Relaxed structures from a DFT study of the coincidence interface of Si-terminated CoSi2(111) with two sheets of graphene

They can include metastable forms and reference structures, such as a clean host or a free molecule. Learned potentials proposed many of the starting structures, and made any amorphous part.

A periodic cell (C84Co36Si72), relaxed in r2SCAN+rVV10 with the first 69 atoms held:
192
Lattice="5.6295 9.7506 0 -11.259 0 0 0 0 20.6422" pbc="T T T"
Si -9.134 0.296 1.55
Si -5.378 0.3 1.55
Si -1.629 0.3 1.55
Si -3.504 3.547 1.55
Si 0.252 3.55 1.55
Si -7.258 3.551 1.55
Si -5.378 6.8 1.55
Si -1.629 6.801 1.55
Si 2.125 6.797 1.55
Co -9.133 2.464 2.205
Co -5.382 2.466 2.205
Co -1.626 2.467 2.205
Co -7.255 5.717 2.205
Co -3.503 5.714 2.205
Co 0.248 5.716 2.205
Co -5.382 8.966 2.205
Co -1.626 8.967 2.205
Co 2.126 8.964 2.205
Si -7.257 1.382 2.971
Si -3.504 1.382 2.968
Si 0.249 1.382 2.97
Si -5.38 4.632 2.97
Si -1.627 4.632 2.971
Si 2.126 4.632 2.968
Si -3.504 7.883 2.968
Si 0.249 7.883 2.97
Si 4.002 7.883 2.971
C -9.938 0.454 18.785
C -2.432 0.453 18.789
C -4.844 0.918 18.789
C -1.091 0.918 18.785
C -7.257 1.382 18.788
C -3.504 1.382 18.793
C -9.669 1.847 18.782
C -5.916 1.847 18.787
C -8.33 2.31 18.787
C -0.823 2.311 18.782
C -3.235 2.775 18.789
C 0.517 2.775 18.785
C -5.648 3.239 18.782
C -1.894 3.239 18.787
C -8.061 3.704 18.789
C -4.308 3.704 18.785
C -6.72 4.168 18.785
C 0.786 4.169 18.789
C -1.627 4.632 18.788
C 2.126 4.632 18.793
C -4.04 5.097 18.782
C -0.287 5.098 18.787
C -6.452 5.561 18.782
C -2.7 5.56 18.787
C -5.112 6.025 18.785
C 2.394 6.025 18.789
C -0.019 6.489 18.782
C 3.735 6.489 18.787
C -2.432 6.954 18.789
C 1.321 6.954 18.785
C -4.844 7.419 18.789
C -1.091 7.418 18.785
C -3.504 7.883 18.793
C 4.002 7.883 18.788
C -5.916 8.348 18.787
C 1.59 8.347 18.782
C -0.823 8.811 18.782
C 2.929 8.811 18.787
C -3.235 9.275 18.789
C 0.517 9.275 18.785
C -1.894 9.74 18.787
C 5.611 9.74 18.782
Si -9.133 2.465 4.487
Si -5.38 2.466 4.487
Si -1.627 2.466 4.487
Si -7.256 5.716 4.487
Si -3.504 5.715 4.487
Si 0.249 5.716 4.487
Si -5.38 8.966 4.487
Si -1.627 8.966 4.487
Si 2.126 8.966 4.487
Co -7.257 1.382 5.272
Co -3.504 1.382 5.27
Co 0.249 1.382 5.272
Co -5.38 4.632 5.272
Co -1.627 4.632 5.272
Co 2.126 4.632 5.27
Co -3.504 7.883 5.27
Co 0.249 7.883 5.272
Co 4.002 7.883 5.272
Si -9.133 0.298 6.021
Si -5.38 0.299 6.021
Si -1.627 0.299 6.021
Si -7.257 3.549 6.021
Si -3.504 3.549 6.021
Si 0.25 3.549 6.021
Si -5.38 6.799 6.021
Si -1.627 6.799 6.021
Si 2.126 6.799 6.021
Si -7.256 1.382 7.569
Si -3.504 1.383 7.568
Si 0.249 1.383 7.569
Si -5.38 4.633 7.569
Si -1.627 4.633 7.569
Si 2.126 4.633 7.568
Si -3.504 7.883 7.568
Si 0.249 7.883 7.569
Si 4.003 7.883 7.569
Co -9.133 0.299 8.318
Co -5.38 0.299 8.318
Co -1.627 0.299 8.318
Co -7.257 3.549 8.318
Co -3.503 3.549 8.318
Co 0.25 3.55 8.318
Co -5.38 6.8 8.318
Co -1.627 6.799 8.318
Co 2.126 6.799 8.318
Si -9.133 2.466 9.103
Si -5.38 2.466 9.102
Si -1.627 2.466 9.102
Si -7.256 5.716 9.102
Si -3.504 5.716 9.103
Si 0.249 5.716 9.102
Si -5.38 8.966 9.102
Si -1.627 8.966 9.102
Si 2.126 8.966 9.103
Si -9.133 0.299 10.62
Si -5.38 0.299 10.62
Si -1.627 0.299 10.619
Si -7.257 3.549 10.619
Si -3.503 3.549 10.62
Si 0.249 3.55 10.62
Si -5.38 6.8 10.62
Si -1.627 6.799 10.619
Si 2.127 6.8 10.62
Co -9.133 2.466 11.385
Co -5.38 2.466 11.385
Co -1.627 2.466 11.385
Co -7.256 5.716 11.385
Co -3.504 5.716 11.385
Co 0.249 5.716 11.385
Co -5.38 8.967 11.385
Co -1.627 8.966 11.385
Co 2.126 8.966 11.385
Si -7.256 1.382 12.046
Si -3.504 1.383 12.039
Si 0.25 1.382 12.04
Si -5.38 4.633 12.04
Si -1.627 4.632 12.046
Si 2.126 4.633 12.039
Si -3.504 7.883 12.039
Si 0.25 7.883 12.04
Si 4.003 7.883 12.046
C -6.154 0.419 15.462
C -2.401 0.42 15.464
C -8.567 0.884 15.462
C -4.814 0.884 15.464
C -7.226 1.349 15.459
C 0.28 1.349 15.468
C -9.639 1.813 15.468
C -2.133 1.813 15.465
C -4.546 2.277 15.465
C -0.793 2.278 15.468
C -6.958 2.742 15.462
C -3.206 2.742 15.464
C -9.37 3.205 15.465
C -5.618 3.205 15.468
C -8.03 3.67 15.464
C -0.524 3.669 15.462
C -2.938 4.135 15.462
C 0.816 4.134 15.464
C -5.35 4.599 15.468
C -1.597 4.599 15.459
C -7.762 5.064 15.465
C -4.009 5.063 15.468
C -6.423 5.528 15.468
C 1.083 5.527 15.465
C -1.328 5.992 15.462
C 2.424 5.992 15.464
C -3.741 6.456 15.465
C 0.012 6.456 15.468
C -6.154 6.92 15.462
C -2.401 6.921 15.464
C -4.814 7.384 15.464
C 2.692 7.385 15.462
C 0.28 7.849 15.468
C 4.033 7.849 15.459
C -2.133 8.314 15.465
C 1.62 8.314 15.468
C -4.546 8.777 15.465
C -0.793 8.778 15.468
C -3.206 9.242 15.464
C 4.301 9.243 15.462
C -5.618 9.706 15.468
C 1.889 9.706 15.465

A slab (C84Co36Si72), relaxed in r2SCAN+rVV10 with the first 69 atoms held:
192
Lattice="5.6295 9.7506 0 -11.259 0 0 0 0 30.2406" pbc="T T F"
C -9.938 0.454 9.84
C -2.432 0.453 9.845
C -4.844 0.918 9.845
C -1.091 0.918 9.84
C -7.257 1.382 9.843
C -3.504 1.382 9.848
C -9.669 1.847 9.837
C -5.916 1.847 9.842
C -8.33 2.31 9.842
C -0.823 2.311 9.837
C -3.235 2.775 9.845
C 0.517 2.775 9.84
C -5.648 3.239 9.837
C -1.894 3.239 9.842
C -8.061 3.704 9.845
C -4.308 3.704 9.84
C -6.72 4.168 9.84
C 0.786 4.169 9.845
C -1.627 4.632 9.843
C 2.126 4.632 9.848
C -4.04 5.097 9.837
C -0.287 5.098 9.842
C -6.452 5.561 9.837
C -2.7 5.56 9.842
C -5.112 6.025 9.84
C 2.394 6.025 9.845
C -0.019 6.489 9.837
C 3.735 6.489 9.842
C -2.432 6.954 9.845
C 1.321 6.954 9.84
C -4.844 7.419 9.845
C -1.091 7.418 9.84
C -3.504 7.883 9.848
C 4.002 7.883 9.843
C -5.916 8.348 9.842
C 1.59 8.347 9.837
C -0.823 8.811 9.837
C 2.929 8.811 9.842
C -3.235 9.275 9.845
C 0.517 9.275 9.84
C -1.894 9.74 9.842
C 5.611 9.74 9.837
Si -9.134 0.296 13.247
Si -5.378 0.3 13.247
Si -1.629 0.3 13.247
Si -3.504 3.547 13.247
Si 0.252 3.55 13.247
Si -7.258 3.551 13.247
Si -5.378 6.8 13.247
Si -1.629 6.801 13.247
Si 2.125 6.797 13.247
Co -9.133 2.464 13.902
Co -5.382 2.466 13.902
Co -1.626 2.467 13.902
Co -7.255 5.717 13.902
Co -3.503 5.714 13.902
Co 0.248 5.716 13.902
Co -5.382 8.966 13.902
Co -1.626 8.967 13.902
Co 2.126 8.964 13.902
Si -7.257 1.382 14.668
Si -3.504 1.382 14.665
Si 0.249 1.382 14.668
Si -5.38 4.632 14.668
Si -1.627 4.632 14.668
Si 2.126 4.632 14.665
Si -3.504 7.883 14.665
Si 0.249 7.883 14.668
Si 4.002 7.883 14.668
C -6.269 0.388 6.511
C -2.516 0.388 6.512
C -8.682 0.852 6.511
C -4.929 0.852 6.511
C -7.342 1.316 6.512
C 0.164 1.316 6.51
C -9.754 1.78 6.511
C -2.248 1.78 6.511
C -4.661 2.245 6.511
C -0.908 2.245 6.511
C -7.074 2.709 6.511
C -3.321 2.709 6.512
C -5.733 3.173 6.511
C 1.773 3.173 6.511
C -8.146 3.638 6.512
C -0.64 3.638 6.511
C -3.053 4.102 6.511
C 0.701 4.102 6.511
C -5.465 4.566 6.51
C -1.712 4.566 6.512
C -7.878 5.031 6.511
C -4.125 5.031 6.511
C -6.537 5.495 6.511
C 0.969 5.495 6.511
C -1.444 5.959 6.511
C 2.309 5.959 6.512
C -3.857 6.424 6.511
C -0.104 6.424 6.511
C -6.269 6.888 6.511
C -2.516 6.888 6.512
C -4.929 7.352 6.511
C 2.577 7.352 6.511
C 0.164 7.817 6.51
C 3.917 7.817 6.512
C -2.248 8.281 6.511
C 1.505 8.281 6.511
C -4.661 8.745 6.511
C -0.908 8.745 6.511
C -3.321 9.21 6.512
C 4.185 9.21 6.511
C 1.773 9.674 6.511
C 5.526 9.674 6.511
Si -9.133 2.465 16.185
Si -5.38 2.466 16.185
Si -1.627 2.466 16.185
Si -7.256 5.716 16.185
Si -3.504 5.715 16.185
Si 0.249 5.716 16.185
Si -5.38 8.966 16.185
Si -1.627 8.966 16.185
Si 2.126 8.966 16.185
Co -7.257 1.382 16.969
Co -3.504 1.382 16.967
Co 0.249 1.382 16.969
Co -5.38 4.632 16.969
Co -1.627 4.632 16.969
Co 2.126 4.632 16.967
Co -3.504 7.883 16.967
Co 0.249 7.883 16.969
Co 4.002 7.883 16.969
Si -9.133 0.299 17.718
Si -5.38 0.299 17.718
Si -1.627 0.299 17.718
Si -7.257 3.549 17.718
Si -3.504 3.549 17.718
Si 0.25 3.549 17.718
Si -5.38 6.799 17.718
Si -1.627 6.799 17.718
Si 2.126 6.799 17.718
Si -7.257 1.382 19.266
Si -3.504 1.382 19.264
Si 0.249 1.382 19.266
Si -5.38 4.632 19.266
Si -1.627 4.632 19.266
Si 2.126 4.632 19.264
Si -3.504 7.883 19.264
Si 0.249 7.883 19.266
Si 4.002 7.883 19.266
Co -9.133 0.299 20.015
Co -5.38 0.299 20.015
Co -1.627 0.299 20.015
Co -7.257 3.549 20.015
Co -3.504 3.549 20.015
Co 0.25 3.549 20.015
Co -5.38 6.799 20.015
Co -1.627 6.799 20.015
Co 2.126 6.799 20.015
Si -9.133 2.465 20.8
Si -5.38 2.466 20.8
Si -1.627 2.466 20.8
Si -7.256 5.716 20.8
Si -3.504 5.716 20.8
Si 0.249 5.716 20.8
Si -5.38 8.966 20.8
Si -1.627 8.966 20.8
Si 2.126 8.966 20.8
Si -9.133 0.299 22.317
Si -5.38 0.299 22.317
Si -1.627 0.299 22.317
Si -7.257 3.549 22.317
Si -3.504 3.549 22.317
Si 0.249 3.549 22.317
Si -5.38 6.799 22.317
Si -1.627 6.799 22.317
Si 2.126 6.799 22.317
Co -9.133 2.466 23.081
Co -5.38 2.466 23.081
Co -1.627 2.466 23.081
Co -7.257 5.716 23.081
Co -3.504 5.716 23.081
Co 0.249 5.716 23.081
Co -5.38 8.966 23.081
Co -1.627 8.966 23.081
Co 2.126 8.966 23.081
Si -7.257 1.382 23.745
Si -3.504 1.382 23.746
Si 0.249 1.382 23.745
Si -5.38 4.632 23.745
Si -1.627 4.632 23.745
Si 2.126 4.632 23.746
Si -3.504 7.883 23.746
Si 0.249 7.883 23.745
Si 4.002 7.883 23.745

A slab (C84Co36Si72), relaxed in r2SCAN+rVV10 with the first 69 atoms held:
192
Lattice="5.6295 9.7506 0 -11.259 0 0 0 0 32.1245" pbc="T T F"
C -9.938 0.454 14.666
C -2.432 0.453 14.671
C -4.844 0.918 14.671
C -1.091 0.918 14.666
C -7.257 1.382 14.669
C -3.504 1.382 14.674
C -9.669 1.847 14.663
C -5.916 1.847 14.669
C -8.33 2.31 14.669
C -0.823 2.311 14.663
C -3.235 2.775 14.671
C 0.517 2.775 14.666
C -5.648 3.239 14.663
C -1.894 3.239 14.669
C -8.061 3.704 14.671
C -4.308 3.704 14.666
C -6.72 4.168 14.666
C 0.786 4.169 14.671
C -1.627 4.632 14.669
C 2.126 4.632 14.674
C -4.04 5.097 14.663
C -0.287 5.098 14.669
C -6.452 5.561 14.663
C -2.7 5.56 14.669
C -5.112 6.025 14.666
C 2.394 6.025 14.671
C -0.019 6.489 14.663
C 3.735 6.489 14.669
C -2.432 6.954 14.671
C 1.321 6.954 14.666
C -4.844 7.419 14.671
C -1.091 7.418 14.666
C -3.504 7.883 14.674
C 4.002 7.883 14.669
C -5.916 8.348 14.669
C 1.59 8.347 14.663
C -0.823 8.811 14.663
C 2.929 8.811 14.669
C -3.235 9.275 14.671
C 0.517 9.275 14.666
C -1.894 9.74 14.669
C 5.611 9.74 14.663
Si -9.134 0.296 18.074
Si -5.378 0.3 18.074
Si -1.629 0.3 18.074
Si -3.504 3.547 18.074
Si 0.252 3.55 18.074
Si -7.258 3.551 18.074
Si -5.378 6.8 18.074
Si -1.629 6.801 18.074
Si 2.125 6.797 18.074
Co -9.133 2.464 18.728
Co -5.382 2.466 18.728
Co -1.626 2.467 18.728
Co -7.255 5.717 18.728
Co -3.503 5.714 18.728
Co 0.248 5.716 18.728
Co -5.382 8.966 18.728
Co -1.626 8.967 18.728
Co 2.126 8.964 18.728
Si -7.257 1.382 19.494
Si -3.504 1.382 19.491
Si 0.249 1.382 19.494
Si -5.38 4.632 19.494
Si -1.627 4.632 19.494
Si 2.126 4.632 19.491
Si -3.504 7.883 19.491
Si 0.249 7.883 19.494
Si 4.002 7.883 19.494
Si -9.676 0.399 6.715
Si -5.923 0.397 6.714
Si -2.17 0.396 6.715
Si -7.8 3.646 6.715
Si -4.046 3.649 6.715
Si -0.293 3.647 6.714
Si -5.923 6.897 6.714
Si -2.17 6.896 6.715
Si 1.583 6.899 6.715
Co -9.675 2.563 7.335
Co -5.924 2.564 7.329
Co -2.17 2.564 7.316
Co -7.799 5.814 7.316
Co -4.046 5.814 7.335
Co -0.294 5.815 7.329
Co -5.924 9.065 7.329
Co -2.17 9.064 7.316
Co 1.584 9.064 7.335
Si -7.798 1.479 7.936
Si -4.048 1.481 7.926
Si -0.294 1.481 7.93
Si -5.924 4.731 7.93
Si -2.168 4.729 7.936
Si 1.582 4.732 7.926
Si -4.048 7.982 7.926
Si -0.294 7.982 7.93
Si 3.461 7.979 7.936
C -3.851 0.009 11.346
C -0.098 0.009 11.349
C -6.263 0.474 11.339
C -2.51 0.474 11.345
C -8.677 0.938 11.344
C -4.923 0.938 11.343
C -7.336 1.403 11.34
C 0.17 1.402 11.347
C -9.748 1.867 11.349
C -2.243 1.867 11.345
C -4.655 2.331 11.346
C -0.903 2.331 11.344
C -7.067 2.796 11.344
C -3.315 2.795 11.347
C -5.727 3.259 11.349
C 1.779 3.259 11.346
C -8.14 3.724 11.345
C -0.634 3.724 11.339
C -3.047 4.188 11.344
C 0.706 4.188 11.343
C -5.459 4.653 11.347
C -1.706 4.653 11.34
C -7.873 5.117 11.345
C -4.119 5.117 11.349
C -6.532 5.582 11.344
C 0.974 5.581 11.346
C -1.438 6.046 11.344
C 2.315 6.046 11.347
C -3.851 6.509 11.346
C -0.098 6.51 11.349
C -6.263 6.974 11.339
C -2.51 6.974 11.345
C -4.923 7.438 11.343
C 2.582 7.439 11.344
C 0.17 7.903 11.347
C 3.923 7.903 11.34
C -2.243 8.367 11.345
C 1.511 8.367 11.349
C -4.655 8.832 11.346
C -0.903 8.832 11.344
C -3.315 9.296 11.347
C 4.192 9.297 11.344
Si -9.133 2.465 20.997
Si -5.38 2.466 20.997
Si -1.627 2.466 20.997
Si -7.256 5.716 20.997
Si -3.503 5.715 20.997
Si 0.249 5.716 20.997
Si -5.38 8.967 20.997
Si -1.627 8.966 20.997
Si 2.126 8.966 20.997
Co -7.256 1.382 21.808
Co -3.504 1.382 21.806
Co 0.25 1.383 21.808
Co -5.38 4.633 21.808
Co -1.627 4.633 21.808
Co 2.126 4.632 21.806
Co -3.504 7.883 21.806
Co 0.25 7.883 21.808
Co 4.003 7.883 21.808
Si -9.133 0.299 22.626
Si -5.38 0.299 22.627
Si -1.627 0.299 22.626
Si -7.257 3.549 22.626
Si -3.504 3.549 22.626
Si 0.25 3.549 22.627
Si -5.38 6.799 22.627
Si -1.627 6.8 22.626
Si 2.126 6.799 22.626
Si -7.256 1.382 24.104
Si -3.504 1.382 24.102
Si 0.25 1.383 24.103
Si -5.38 4.633 24.103
Si -1.627 4.633 24.104
Si 2.126 4.633 24.102
Si -3.504 7.883 24.102
Si 0.25 7.883 24.103
Si 4.003 7.883 24.104
Co -9.133 0.299 24.909
Co -5.38 0.299 24.91
Co -1.627 0.299 24.909
Co -7.257 3.55 24.909
Co -3.504 3.549 24.909
Co 0.25 3.549 24.91
Co -5.38 6.8 24.91
Co -1.627 6.8 24.909
Co 2.126 6.799 24.909
Si -9.133 2.466 25.582
Si -5.38 2.466 25.582
Si -1.627 2.466 25.582
Si -7.256 5.716 25.582
Si -3.503 5.716 25.582
Si 0.249 5.716 25.582
Si -5.38 8.967 25.582
Si -1.627 8.966 25.582
Si 2.126 8.966 25.582
